Relaxed structures: I-4 ZnGa2Se4(100) on P-4m2 Ga2AsP(001) [zincblende (100)]

1 cell of ZnGa2Se4(100) on 4 of Ga2AsP(001), with [010] along [110]; the film is strained by +1.7% and +0.0% in the plane and −0.7% along its normal. The learned potential PET-MAD placed the film on the substrate, for up to three pairs of terminations. DFT then relaxed up to 6 Å on each side of the interface, with the rest of the substrate held and the rest of the film rigid, and the same atoms of each slab alone.

The interface (16 As, 46 Ga, 16 P, 28 Se and 7 Zn atoms), relaxed in r2SCAN+rVV10:
113
Lattice="3.9122 3.9122 0 -7.8245 7.8245 0 0 0 56" pbc="T T F"
Ga -0.003 5.868 7.264
Ga -3.915 9.78 7.264
P -1.734 1.958 7.379
P 1.727 1.96 7.381
P -5.646 5.87 7.379
P -2.185 5.872 7.381
Ga -1.958 3.914 8.807
Ga 1.952 3.914 8.81
Ga -5.87 7.826 8.807
Ga -1.961 7.826 8.81
As -0.003 0.003 10.27
As -3.915 3.915 10.27
As -0.002 3.91 10.271
As -3.914 7.822 10.271
Ga 0 1.956 11.695
Ga -3.912 5.868 11.695
Ga 0 5.868 11.695
Ga -3.912 9.781 11.695
P -1.956 1.956 13.036
P 1.956 1.956 13.036
P -5.868 5.868 13.036
P -1.956 5.868 13.036
Ga -1.956 3.912 14.378
Ga 1.956 3.912 14.378
Ga -5.868 7.824 14.378
Ga -1.956 7.824 14.378
As 0 0 15.817
As -3.912 3.912 15.817
As 0 3.912 15.817
As -3.912 7.824 15.817
Ga 0 1.956 17.256
Ga -3.912 5.868 17.256
Ga 0 5.868 17.256
Ga -3.912 9.781 17.256
P -1.956 1.956 18.597
P 1.956 1.956 18.597
P -5.868 5.868 18.597
P -1.956 5.868 18.597
Ga -1.956 3.912 19.939
Ga 1.956 3.912 19.939
Ga -5.868 7.824 19.939
Ga -1.956 7.824 19.939
As 0 0 21.378
As -3.912 3.912 21.378
As 0 3.912 21.378
As -3.912 7.824 21.378
Ga 0.087 1.959 22.802
Ga -3.998 5.87 22.82
Ga 0.014 5.867 22.799
Ga -3.902 9.775 22.849
P -1.878 1.96 24.062
P -2.003 5.859 24.056
P -5.832 9.8 24.229
P -1.997 9.78 24.259
Ga -1.926 3.913 25.377
Ga 2.063 4.003 25.51
Ga -2.035 7.713 25.508
Ga -5.905 7.869 25.66
As 0.03 4.41 26.827
As 0.06 7.27 26.792
As -3.911 7.708 27.06
As -0.069 0.178 27.198
Ga -0.647 2.356 28.142
Ga -3.862 5.508 28.054
Se -1.776 5.57 29.367
Se -1.997 9.42 29.42
Ga -1.61 3.284 30.329
Ga -1.652 7.472 30.775
Zn -5.463 7.047 31.144
Se 0.392 3.475 31.847
Se -3.471 3.527 31.963
Se -3.755 11.405 32.002
Se -3.499 7.4 32.364
Zn 0.302 5.435 33.339
Ga 0.281 1.651 33.399
Ga -3.678 9.503 33.52
Se -5.476 5.497 34.701
Se -1.747 5.49 34.725
Se 2.272 5.42 34.853
Se -5.631 9.567 34.898
Ga -1.646 3.548 36.155
Zn -5.552 7.452 36.159
Ga -1.645 7.459 36.15
Se 0.404 3.528 37.438
Se -3.717 11.365 37.474
Se -3.599 3.65 37.58
Se -3.575 7.367 37.617
Ga 0.311 1.591 38.896
Zn 0.316 5.495 38.905
Ga -3.602 9.416 38.901
Se -5.464 5.484 40.184
Se -1.761 5.497 40.22
Se -5.555 9.518 40.326
Se 2.293 5.411 40.363
Ga -1.646 3.548 41.647
Ga -1.645 7.459 41.642
Zn -5.552 7.452 41.651
Se 0.404 3.528 42.931
Se -3.717 11.365 42.966
Se -3.591 3.645 43.073
Se -3.587 7.38 43.102
Ga 0.336 1.59 44.388
Zn 0.341 5.466 44.391
Ga -3.6 9.438 44.405
Se -1.718 5.613 45.689
Se -1.57 9.304 45.677
Se 2.323 5.405 45.894
Se -5.558 9.522 45.851
Ga -2.191 3.618 46.809
Zn -5.003 7.383 46.905
Ga -1.712 7.491 47.382
Se 0.333 7.374 48.624
Se -3.595 7.548 48.732

The strained slab of I-4 ZnGa2Se4(100) alone (14 Ga, 28 Se and 7 Zn atoms), relaxed in r2SCAN+rVV10:
49
Lattice="3.9122 3.9122 0 -7.8245 7.8245 0 0 0 33.6" pbc="T T F"
Se -1.711 9.399 6.98
Se -1.526 5.479 7.098
Ga -1.639 7.52 8.324
Zn -5.425 6.888 8.809
Ga -1.696 4.093 8.912
Se 0.437 3.474 9.802
Se -3.672 11.358 9.843
Se -3.444 7.372 10.041
Se 0.238 7.512 10.026
Ga 0.352 1.552 11.3
Zn 0.407 5.449 11.327
Ga -3.599 9.407 11.3
Se -5.448 5.478 12.591
Se -1.705 5.477 12.619
Se -5.532 9.523 12.736
Se 2.354 5.381 12.782
Ga -1.607 3.537 14.046
Ga -1.607 7.448 14.042
Zn -5.513 7.44 14.051
Se 0.443 3.517 15.33
Se -3.679 11.354 15.366
Se -3.561 3.639 15.471
Se -3.537 7.356 15.508
Ga 0.35 1.58 16.788
Zn 0.355 5.484 16.797
Ga -3.564 9.405 16.793
Se -5.426 5.473 18.076
Se -1.723 5.486 18.112
Se -5.517 9.507 18.218
Se 2.332 5.4 18.255
Ga -1.607 3.537 19.539
Zn -5.513 7.44 19.543
Ga -1.607 7.448 19.534
Se 0.443 3.517 20.822
Se -3.679 11.354 20.858
Se -3.552 3.634 20.965
Se -3.548 7.369 20.994
Ga 0.375 1.579 22.28
Zn 0.38 5.455 22.282
Ga -3.562 9.427 22.297
Se -1.679 5.602 23.581
Se -1.532 9.293 23.569
Se -5.52 9.511 23.743
Se 2.362 5.394 23.786
Ga -2.153 3.606 24.701
Zn -4.964 7.372 24.797
Ga -1.674 7.48 25.273
Se 0.372 7.363 26.516
Se -3.557 7.537 26.623

The interface (16 As, 46 Ga, 16 P, 28 Se and 7 Zn atoms), relaxed in r2SCAN+rVV10:
113
Lattice="3.9122 3.9122 0 -7.8245 7.8245 0 0 0 56" pbc="T T F"
Ga -1.956 3.915 7.134
Ga -5.868 7.827 7.134
As 0.32 3.918 7.248
As -3.592 7.83 7.248
As 3.59 3.916 7.253
As -0.322 7.828 7.253
Ga -0.001 1.961 8.776
Ga -3.913 5.873 8.776
Ga 0.001 5.872 8.779
Ga -3.911 9.784 8.779
P -1.954 1.963 10.153
P -5.866 5.875 10.153
P -1.957 5.862 10.153
P -5.869 9.774 10.153
Ga -1.956 3.912 11.484
Ga 1.956 3.912 11.484
Ga -5.868 7.824 11.484
Ga -1.956 7.824 11.484
As 0 0 12.923
As -3.912 3.912 12.923
As 0 3.912 12.923
As -3.912 7.824 12.923
Ga 0 1.956 14.362
Ga -3.912 5.868 14.362
Ga 0 5.868 14.362
Ga -3.912 9.781 14.362
P -1.956 1.956 15.703
P 1.956 1.956 15.703
P -5.868 5.868 15.703
P -1.956 5.868 15.703
Ga -1.956 3.912 17.045
Ga 1.956 3.912 17.045
Ga -5.868 7.824 17.045
Ga -1.956 7.824 17.045
As 0 0 18.484
As -3.912 3.912 18.484
As 0 3.912 18.484
As -3.912 7.824 18.484
Ga 0 1.956 19.923
Ga -3.912 5.868 19.923
Ga 0 5.868 19.923
Ga -3.912 9.781 19.923
P -1.956 1.956 21.265
P 1.956 1.956 21.265
P -5.868 5.868 21.265
P -1.956 5.868 21.265
Ga -1.971 3.913 22.61
Ga 1.953 3.912 22.605
Ga -5.861 7.823 22.607
Ga -1.957 7.824 22.613
As -0.008 3.93 24.038
As -3.912 7.801 24.043
As -3.911 11.714 24.036
As -3.92 3.929 24.056
Ga 0 1.953 25.458
Ga -3.928 5.87 25.541
Ga -0.03 5.89 25.507
Ga -3.886 9.744 25.496
P -1.945 2.175 26.907
P -1.954 5.695 26.915
P -5.889 6.078 26.901
P -5.885 9.552 26.902
Ga 1.96 3.906 27.021
Ga -2.007 7.847 27.607
Se -3.633 3.955 29.259
Se -4.046 7.884 29.265
Ga -3.843 5.946 30.58
Ga -0.043 6.353 31.009
Zn -3.73 9.375 31.031
Se -1.802 1.926 31.969
Se 1.91 2.004 32.034
Se -1.99 5.958 32.246
Se -5.668 5.846 32.26
Zn -1.847 3.869 33.516
Ga 2.019 3.94 33.486
Ga -5.833 7.893 33.511
Se -0.038 7.845 34.814
Se -3.767 7.854 34.789
Se 0.046 0.158 34.931
Se 0.112 3.839 34.971
Ga -3.849 5.906 36.237
Ga 0.062 5.907 36.242
Zn -3.844 9.81 36.246
Se -1.8 1.974 37.526
Se 1.903 1.987 37.561
Se -5.78 5.813 37.704
Se -1.891 6.008 37.667
Zn -1.888 3.942 38.993
Ga 2.019 3.95 38.984
Ga -5.807 7.863 38.988
Se -3.756 7.842 40.272
Se -0.053 7.855 40.307
Se 0.065 0.14 40.413
Se 0.089 3.857 40.45
Ga -3.849 5.906 41.73
Ga 0.062 5.907 41.734
Zn -3.844 9.81 41.739
Se -1.8 1.974 43.018
Se 1.903 1.987 43.053
Se -5.791 5.826 43.19
Se -1.883 6.004 43.161
Zn -1.863 3.912 44.478
Ga 2.044 3.948 44.475
Ga -5.804 7.884 44.492
Se -3.922 4.06 45.776
Se -3.775 7.75 45.764
Se 0.061 0.143 45.939
Se 0.119 3.851 45.981
Ga -0.483 5.976 46.896
Zn -3.295 9.741 46.993
Ga -3.917 5.937 47.469
Se -1.871 5.82 48.711
Se -5.8 5.994 48.819
